Relaxed structures from a DFT study of the reaction PH3(g) + H* → PH2* + H2(g) (exchange with a surface group; the two bonds swap partners) at a surface Si atom on H-covered Si(001)-2×1, with one C atom just under the site

They can include metastable forms and reference structures, such as a clean host or a free molecule. Learned potentials proposed many of the starting structures, and made any amorphous part.

A slab (CH51PSi111), relaxed in r2SCAN+rVV10 with the first 64 atoms held:
164
Lattice="15.3748 0 0 0 15.3748 0 0 0 27.5" pbc="T T F"
H 1.922 0.789 6
H 5.766 0.789 6
H 9.609 0.789 6
H 13.453 0.789 6
H 1.922 3.055 6
H 5.766 3.055 6
H 9.609 3.055 6
H 13.453 3.055 6
H 1.922 4.633 6
H 5.766 4.633 6
H 9.609 4.633 6
H 13.453 4.633 6
H 1.922 6.899 6
H 5.766 6.899 6
H 9.609 6.899 6
H 13.453 6.899 6
H 1.922 8.476 6
H 5.766 8.476 6
H 9.609 8.476 6
H 13.453 8.476 6
H 1.922 10.742 6
H 5.766 10.742 6
H 9.609 10.742 6
H 13.453 10.742 6
H 1.922 12.32 6
H 5.766 12.32 6
H 9.609 12.32 6
H 13.453 12.32 6
H 1.922 14.586 6
H 5.766 14.586 6
H 9.609 14.586 6
H 13.453 14.586 6
Si 1.922 1.922 6.968
Si 5.766 1.922 6.968
Si 9.609 1.922 6.968
Si 13.453 1.922 6.968
Si 1.922 5.766 6.968
Si 5.766 5.766 6.968
Si 9.609 5.766 6.968
Si 13.453 5.766 6.968
Si 1.922 9.609 6.968
Si 5.766 9.609 6.968
Si 9.609 9.609 6.968
Si 13.453 9.609 6.968
Si 1.922 13.453 6.968
Si 5.766 13.453 6.968
Si 9.609 13.453 6.968
Si 13.453 13.453 6.968
Si 0 1.922 8.327
Si 3.844 1.922 8.327
Si 7.687 1.922 8.327
Si 11.531 1.922 8.327
Si 0 5.766 8.327
Si 3.844 5.766 8.327
Si 7.687 5.766 8.327
Si 11.531 5.766 8.327
Si 0 9.609 8.327
Si 3.844 9.609 8.327
Si 7.687 9.609 8.327
Si 11.531 9.609 8.327
Si 0 13.453 8.327
Si 3.844 13.453 8.327
Si 7.687 13.453 8.327
Si 11.531 13.453 8.327
Si 11.56 0 9.687
Si 15.329 0.002 9.69
Si 7.656 3.835 9.664
Si 15.359 3.846 9.686
Si 3.902 3.856 9.694
Si 11.563 3.853 9.69
Si 3.903 7.675 9.696
Si 7.656 7.696 9.666
Si 11.562 7.677 9.692
Si 15.36 7.685 9.688
Si 3.864 11.533 9.679
Si 7.645 11.533 9.679
Si 11.557 11.531 9.689
Si 15.329 11.529 9.691
Si 3.863 15.372 9.677
Si 7.646 15.372 9.677
Si 9.59 3.856 10.948
Si 1.912 0 10.957
Si 1.947 3.85 10.961
Si 1.948 7.681 10.965
Si 9.589 7.678 10.952
Si 1.913 11.527 10.96
Si 9.595 11.537 10.956
Si 9.597 15.369 10.951
Si 13.439 0.01 11.145
Si 13.462 3.841 11.117
Si 5.809 3.869 11.14
Si 5.81 7.666 11.145
Si 13.463 7.689 11.117
Si 5.752 11.537 11.111
Si 13.438 11.523 11.145
Si 5.752 15.364 11.106
Si 9.584 1.925 12.244
Si 1.916 1.923 12.27
Si 2.038 5.764 12.289
Si 9.449 5.766 12.29
Si 1.922 9.606 12.279
Si 9.576 9.607 12.254
Si 1.908 13.452 12.273
Si 9.593 13.456 12.278
Si 5.744 1.914 12.48
Si 13.478 5.763 12.5
Si 5.744 9.616 12.497
Si 13.43 9.588 12.549
Si 5.752 13.452 12.519
Si 13.434 13.455 12.541
Si 13.431 1.943 12.551
Si 6.102 5.766 12.59
C 7.899 5.764 13.488
Si 3.737 1.919 13.75
Si 7.751 2.023 13.709
Si 0.166 5.761 13.744
Si 11.393 5.765 13.68
Si 7.748 9.51 13.732
Si 0.111 1.935 13.775
Si 11.365 1.958 13.77
Si 3.923 5.764 13.779
Si 0.107 9.595 13.772
Si 3.739 9.608 13.772
Si 11.367 9.574 13.769
Si 0.098 13.453 13.772
Si 3.723 13.451 13.762
Si 7.777 13.46 13.768
Si 11.396 13.458 13.782
Si 8.259 4.191 14.609
Si 8.264 7.334 14.612
Si 10.656 3.921 14.902
Si 10.661 7.61 14.901
Si 0.717 0.004 14.984
Si 3.126 0.002 14.977
Si 10.772 0.026 14.983
Si 8.365 0.076 14.971
Si 0.773 3.855 14.98
Si 3.188 3.853 14.973
Si 0.76 7.671 14.974
Si 3.171 7.667 14.976
Si 0.711 11.526 14.984
Si 3.119 11.53 14.985
Si 8.378 11.473 14.965
Si 10.783 11.512 14.977
H 7.601 4.397 15.932
H 7.616 7.098 15.936
H 11.027 3.943 16.348
H 11.03 7.588 16.348
H 0.189 0.005 16.381
H 3.664 0.005 16.37
H 11.293 0.035 16.382
H 7.83 0.061 16.365
H 3.705 3.804 16.373
H 0.251 3.872 16.379
H 0.238 7.653 16.373
H 3.651 7.689 16.387
H 0.18 11.526 16.38
H 3.642 11.545 16.384
H 7.872 11.529 16.369
H 11.3 11.503 16.378
P 6.113 9.431 17.233
H 7.445 9.207 17.667
H 5.562 8.486 18.137
H 5.918 10.526 18.114

A slab (CH51PSi111), relaxed in r2SCAN+rVV10 with the first 64 atoms held:
164
Lattice="15.3748 0 0 0 15.3748 0 0 0 27.5" pbc="T T F"
H 1.922 0.789 6
H 5.766 0.789 6
H 9.609 0.789 6
H 13.453 0.789 6
H 1.922 3.055 6
H 5.766 3.055 6
H 9.609 3.055 6
H 13.453 3.055 6
H 1.922 4.633 6
H 5.766 4.633 6
H 9.609 4.633 6
H 13.453 4.633 6
H 1.922 6.899 6
H 5.766 6.899 6
H 9.609 6.899 6
H 13.453 6.899 6
H 1.922 8.476 6
H 5.766 8.476 6
H 9.609 8.476 6
H 13.453 8.476 6
H 1.922 10.742 6
H 5.766 10.742 6
H 9.609 10.742 6
H 13.453 10.742 6
H 1.922 12.32 6
H 5.766 12.32 6
H 9.609 12.32 6
H 13.453 12.32 6
H 1.922 14.586 6
H 5.766 14.586 6
H 9.609 14.586 6
H 13.453 14.586 6
Si 1.922 1.922 6.968
Si 5.766 1.922 6.968
Si 9.609 1.922 6.968
Si 13.453 1.922 6.968
Si 1.922 5.766 6.968
Si 5.766 5.766 6.968
Si 9.609 5.766 6.968
Si 13.453 5.766 6.968
Si 1.922 9.609 6.968
Si 5.766 9.609 6.968
Si 9.609 9.609 6.968
Si 13.453 9.609 6.968
Si 1.922 13.453 6.968
Si 5.766 13.453 6.968
Si 9.609 13.453 6.968
Si 13.453 13.453 6.968
Si 0 1.922 8.327
Si 3.844 1.922 8.327
Si 7.687 1.922 8.327
Si 11.531 1.922 8.327
Si 0 5.766 8.327
Si 3.844 5.766 8.327
Si 7.687 5.766 8.327
Si 11.531 5.766 8.327
Si 0 9.609 8.327
Si 3.844 9.609 8.327
Si 7.687 9.609 8.327
Si 11.531 9.609 8.327
Si 0 13.453 8.327
Si 3.844 13.453 8.327
Si 7.687 13.453 8.327
Si 11.531 13.453 8.327
Si 11.559 0 9.689
Si 15.328 0.002 9.69
Si 7.657 3.835 9.664
Si 15.358 3.846 9.687
Si 3.902 3.856 9.694
Si 11.563 3.854 9.691
Si 3.903 7.675 9.695
Si 7.656 7.696 9.665
Si 11.563 7.677 9.691
Si 15.359 7.685 9.688
Si 3.864 11.533 9.678
Si 7.646 11.534 9.678
Si 11.558 11.531 9.689
Si 15.328 11.529 9.691
Si 3.863 15.372 9.678
Si 7.647 15.372 9.677
Si 9.59 3.857 10.95
Si 1.911 0 10.957
Si 1.946 3.85 10.961
Si 1.948 7.68 10.964
Si 9.59 7.676 10.951
Si 1.912 11.529 10.959
Si 9.596 11.539 10.955
Si 9.597 15.368 10.953
Si 13.439 0.009 11.147
Si 13.462 3.841 11.118
Si 5.81 3.869 11.14
Si 5.81 7.663 11.142
Si 13.463 7.689 11.119
Si 5.753 11.54 11.108
Si 13.438 11.523 11.147
Si 5.753 15.364 11.106
Si 9.583 1.925 12.246
Si 9.582 9.607 12.248
Si 1.916 1.923 12.271
Si 2.038 5.763 12.288
Si 9.448 5.766 12.292
Si 1.918 9.606 12.275
Si 1.907 13.452 12.272
Si 9.591 13.455 12.282
Si 5.745 1.914 12.481
Si 13.478 5.764 12.503
Si 5.745 9.616 12.487
Si 5.754 13.453 12.519
Si 13.433 13.454 12.545
Si 13.431 1.943 12.553
Si 6.103 5.766 12.589
Si 13.43 9.588 12.551
C 7.898 5.766 13.49
Si 7.751 2.023 13.711
Si 0.168 5.762 13.746
Si 11.392 5.765 13.682
Si 7.752 9.511 13.717
Si 0.111 1.935 13.777
Si 3.738 1.919 13.75
Si 11.365 1.958 13.772
Si 3.924 5.763 13.775
Si 0.109 9.595 13.775
Si 3.739 9.608 13.761
Si 11.366 9.575 13.772
Si 0.099 13.453 13.774
Si 3.724 13.453 13.758
Si 7.775 13.455 13.774
Si 11.393 13.455 13.786
Si 8.259 4.192 14.611
Si 8.261 7.339 14.611
Si 10.656 3.921 14.903
Si 10.658 7.611 14.903
Si 0.718 0.004 14.986
Si 3.127 0.002 14.979
Si 10.771 0.025 14.985
Si 8.363 0.075 14.973
Si 0.775 3.855 14.981
Si 3.19 3.854 14.973
Si 0.766 7.672 14.977
Si 3.178 7.666 14.972
Si 0.716 11.525 14.986
Si 3.125 11.53 14.979
Si 8.37 11.464 14.973
Si 10.775 11.509 14.983
H 7.601 4.398 15.936
H 7.607 7.13 15.936
H 11.026 3.943 16.349
H 11.028 7.589 16.349
H 0.191 0.004 16.383
H 3.667 0.001 16.371
H 11.292 0.035 16.384
H 7.83 0.063 16.368
H 3.709 3.809 16.373
H 0.254 3.872 16.381
H 0.248 7.656 16.377
H 3.679 7.693 16.377
H 0.189 11.524 16.383
H 3.66 11.543 16.375
H 7.846 11.486 16.37
H 11.296 11.5 16.382
H 5.805 9.41 16.54
P 5.953 9.518 17.949
H 6.313 8.149 18.082
H 4.58 9.249 18.184

A slab (CH51PSi111), relaxed in r2SCAN+rVV10 with the first 64 atoms held:
164
Lattice="15.3748 0 0 0 15.3748 0 0 0 27.5" pbc="T T F"
H 1.922 0.789 6
H 5.766 0.789 6
H 9.609 0.789 6
H 13.453 0.789 6
H 1.922 3.055 6
H 5.766 3.055 6
H 9.609 3.055 6
H 13.453 3.055 6
H 1.922 4.633 6
H 5.766 4.633 6
H 9.609 4.633 6
H 13.453 4.633 6
H 1.922 6.899 6
H 5.766 6.899 6
H 9.609 6.899 6
H 13.453 6.899 6
H 1.922 8.476 6
H 5.766 8.476 6
H 9.609 8.476 6
H 13.453 8.476 6
H 1.922 10.742 6
H 5.766 10.742 6
H 9.609 10.742 6
H 13.453 10.742 6
H 1.922 12.32 6
H 5.766 12.32 6
H 9.609 12.32 6
H 13.453 12.32 6
H 1.922 14.586 6
H 5.766 14.586 6
H 9.609 14.586 6
H 13.453 14.586 6
Si 1.922 1.922 6.968
Si 5.766 1.922 6.968
Si 9.609 1.922 6.968
Si 13.453 1.922 6.968
Si 1.922 5.766 6.968
Si 5.766 5.766 6.968
Si 9.609 5.766 6.968
Si 13.453 5.766 6.968
Si 1.922 9.609 6.968
Si 5.766 9.609 6.968
Si 9.609 9.609 6.968
Si 13.453 9.609 6.968
Si 1.922 13.453 6.968
Si 5.766 13.453 6.968
Si 9.609 13.453 6.968
Si 13.453 13.453 6.968
Si 0 1.922 8.327
Si 3.844 1.922 8.327
Si 7.687 1.922 8.327
Si 11.531 1.922 8.327
Si 0 5.766 8.327
Si 3.844 5.766 8.327
Si 7.687 5.766 8.327
Si 11.531 5.766 8.327
Si 0 9.609 8.327
Si 3.844 9.609 8.327
Si 7.687 9.609 8.327
Si 11.531 9.609 8.327
Si 0 13.453 8.327
Si 3.844 13.453 8.327
Si 7.687 13.453 8.327
Si 11.531 13.453 8.327
Si 11.558 0 9.689
Si 15.327 0.002 9.691
Si 7.658 3.836 9.665
Si 15.359 3.847 9.688
Si 3.903 3.857 9.694
Si 11.564 3.854 9.692
Si 3.902 7.674 9.694
Si 7.658 7.695 9.665
Si 11.564 7.677 9.692
Si 15.359 7.684 9.688
Si 3.863 11.534 9.678
Si 7.646 11.534 9.677
Si 11.559 11.531 9.689
Si 15.328 11.53 9.691
Si 3.863 15.372 9.677
Si 7.647 15.372 9.677
Si 1.911 0.001 10.957
Si 1.947 3.851 10.963
Si 9.591 3.857 10.951
Si 1.947 7.679 10.963
Si 9.591 7.673 10.951
Si 1.911 11.53 10.957
Si 9.596 11.54 10.953
Si 9.596 15.367 10.954
Si 13.438 0.009 11.148
Si 13.463 3.843 11.121
Si 5.81 3.869 11.14
Si 5.81 7.662 11.139
Si 13.463 7.688 11.121
Si 5.753 11.542 11.105
Si 13.438 11.523 11.148
Si 5.753 15.364 11.105
Si 9.584 1.924 12.244
Si 9.583 9.607 12.242
Si 1.916 1.924 12.271
Si 2.04 5.765 12.292
Si 9.451 5.765 12.296
Si 1.916 9.607 12.271
Si 1.906 13.453 12.272
Si 9.589 13.453 12.284
Si 5.746 1.914 12.48
Si 13.478 5.765 12.509
Si 5.745 9.617 12.48
Si 5.753 13.453 12.518
Si 13.431 13.453 12.546
Si 13.43 1.944 12.554
Si 6.105 5.766 12.591
Si 13.432 9.588 12.552
C 7.899 5.765 13.493
Si 3.739 1.919 13.749
Si 7.752 2.024 13.708
Si 11.392 5.764 13.692
Si 7.752 9.509 13.708
Si 3.739 9.612 13.749
Si 0.111 1.936 13.777
Si 11.363 1.96 13.771
Si 0.172 5.765 13.751
Si 3.928 5.765 13.78
Si 0.111 9.595 13.777
Si 11.364 9.575 13.767
Si 0.099 13.453 13.774
Si 3.724 13.453 13.758
Si 7.772 13.454 13.778
Si 11.391 13.454 13.789
Si 8.257 4.19 14.615
Si 8.259 7.341 14.611
Si 10.655 3.918 14.914
Si 10.658 7.615 14.906
Si 0.719 0.005 14.986
Si 3.128 0.003 14.977
Si 10.77 0.027 14.984
Si 8.362 0.076 14.972
Si 0.776 3.856 14.983
Si 3.191 3.854 14.974
Si 0.776 7.675 14.983
Si 3.191 7.677 14.973
Si 0.718 11.526 14.986
Si 3.128 11.528 14.977
Si 8.363 11.456 14.972
Si 10.77 11.506 14.983
H 7.579 4.39 15.928
H 7.581 7.142 15.926
H 11.042 7.614 16.347
H 0.192 0.006 16.383
H 3.668 0.003 16.37
H 11.289 0.038 16.384
H 7.83 0.067 16.367
H 3.71 3.803 16.374
H 0.256 3.87 16.383
H 11.033 3.926 16.356
H 0.256 7.66 16.383
H 3.71 7.728 16.373
H 0.191 11.524 16.383
H 3.667 11.529 16.369
H 7.83 11.463 16.367
H 11.291 11.493 16.382
P 8.965 6.108 18.448
H 8.857 7.523 18.447
H 7.564 5.921 18.569
H 9.177 6.046 19.851

A slab (CH49PSi111), relaxed in r2SCAN+rVV10 with the first 64 atoms held:
162
Lattice="15.3748 0 0 0 15.3748 0 0 0 27.5" pbc="T T F"
H 1.922 0.789 6
H 5.766 0.789 6
H 9.609 0.789 6
H 13.453 0.789 6
H 1.922 3.055 6
H 5.766 3.055 6
H 9.609 3.055 6
H 13.453 3.055 6
H 1.922 4.633 6
H 5.766 4.633 6
H 9.609 4.633 6
H 13.453 4.633 6
H 1.922 6.899 6
H 5.766 6.899 6
H 9.609 6.899 6
H 13.453 6.899 6
H 1.922 8.476 6
H 5.766 8.476 6
H 9.609 8.476 6
H 13.453 8.476 6
H 1.922 10.742 6
H 5.766 10.742 6
H 9.609 10.742 6
H 13.453 10.742 6
H 1.922 12.32 6
H 5.766 12.32 6
H 9.609 12.32 6
H 13.453 12.32 6
H 1.922 14.586 6
H 5.766 14.586 6
H 9.609 14.586 6
H 13.453 14.586 6
Si 1.922 1.922 6.968
Si 5.766 1.922 6.968
Si 9.609 1.922 6.968
Si 13.453 1.922 6.968
Si 1.922 5.766 6.968
Si 5.766 5.766 6.968
Si 9.609 5.766 6.968
Si 13.453 5.766 6.968
Si 1.922 9.609 6.968
Si 5.766 9.609 6.968
Si 9.609 9.609 6.968
Si 13.453 9.609 6.968
Si 1.922 13.453 6.968
Si 5.766 13.453 6.968
Si 9.609 13.453 6.968
Si 13.453 13.453 6.968
Si 0 1.922 8.327
Si 3.844 1.922 8.327
Si 7.687 1.922 8.327
Si 11.531 1.922 8.327
Si 0 5.766 8.327
Si 3.844 5.766 8.327
Si 7.687 5.766 8.327
Si 11.531 5.766 8.327
Si 0 9.609 8.327
Si 3.844 9.609 8.327
Si 7.687 9.609 8.327
Si 11.531 9.609 8.327
Si 0 13.453 8.327
Si 3.844 13.453 8.327
Si 7.687 13.453 8.327
Si 11.531 13.453 8.327
Si 11.561 -0.001 9.687
Si 15.328 0.002 9.691
Si 7.656 3.836 9.666
Si 15.358 3.847 9.688
Si 3.902 3.857 9.695
Si 11.561 3.855 9.693
Si 3.902 7.674 9.695
Si 7.656 7.695 9.665
Si 11.561 7.675 9.693
Si 15.358 7.684 9.688
Si 3.863 11.534 9.677
Si 7.647 11.534 9.677
Si 11.561 11.532 9.686
Si 15.329 11.53 9.69
Si 3.862 15.371 9.677
Si 7.647 15.372 9.677
Si 9.599 11.543 10.949
Si 1.911 0.001 10.958
Si 1.947 3.852 10.964
Si 9.588 3.861 10.954
Si 1.947 7.68 10.964
Si 9.588 7.672 10.954
Si 1.912 11.53 10.957
Si 9.599 15.364 10.95
Si 13.439 0.008 11.148
Si 13.461 3.842 11.12
Si 5.809 3.871 11.143
Si 5.809 7.66 11.142
Si 13.462 7.688 11.121
Si 5.753 11.541 11.105
Si 13.439 11.524 11.146
Si 5.752 15.362 11.103
Si 9.588 1.921 12.238
Si 9.589 9.611 12.236
Si 1.917 1.925 12.272
Si 2.037 5.766 12.293
Si 9.442 5.768 12.308
Si 1.918 9.607 12.271
Si 1.907 13.453 12.273
Si 9.59 13.453 12.283
Si 5.743 1.912 12.476
Si 13.475 5.765 12.507
Si 5.745 9.616 12.479
Si 13.432 9.59 12.55
Si 5.753 13.452 12.518
Si 13.432 13.453 12.547
Si 13.431 1.943 12.554
Si 6.099 5.766 12.6
C 7.891 5.76 13.513
Si 7.754 2.01 13.694
Si 11.389 5.765 13.692
Si 7.759 9.51 13.694
Si 0.111 1.936 13.777
Si 3.739 1.92 13.751
Si 11.364 1.955 13.771
Si 0.167 5.764 13.75
Si 3.922 5.767 13.785
Si 0.11 9.598 13.774
Si 3.739 9.612 13.752
Si 11.367 9.581 13.767
Si 7.773 13.448 13.776
Si 0.099 13.453 13.774
Si 3.725 13.453 13.759
Si 11.391 13.452 13.789
Si 8.255 4.167 14.605
Si 8.261 7.353 14.628
Si 10.652 3.915 14.906
Si 10.659 7.621 14.9
Si 0.719 0.005 14.986
Si 3.128 0.003 14.978
Si 10.769 0.023 14.985
Si 8.361 0.07 14.969
Si 0.774 3.856 14.984
Si 3.189 3.854 14.977
Si 0.766 7.676 14.979
Si 3.178 7.679 14.975
Si 0.719 11.526 14.986
Si 3.128 11.529 14.979
Si 8.359 11.452 14.972
Si 10.767 11.507 14.986
H 7.583 4.314 15.927
H 6.105 6.886 16.332
H 11.02 7.604 16.35
H 0.191 0.006 16.383
H 3.668 0.003 16.37
H 11.289 0.036 16.384
H 7.826 0.068 16.363
H 3.708 3.804 16.377
H 0.253 3.87 16.383
H 11.018 3.933 16.354
H 0.247 7.662 16.379
H 3.681 7.733 16.38
H 0.191 11.524 16.383
H 3.668 11.529 16.371
H 7.822 11.459 16.364
H 11.291 11.494 16.384
P 7.364 7.437 16.705
H 7.87 6.2 17.183
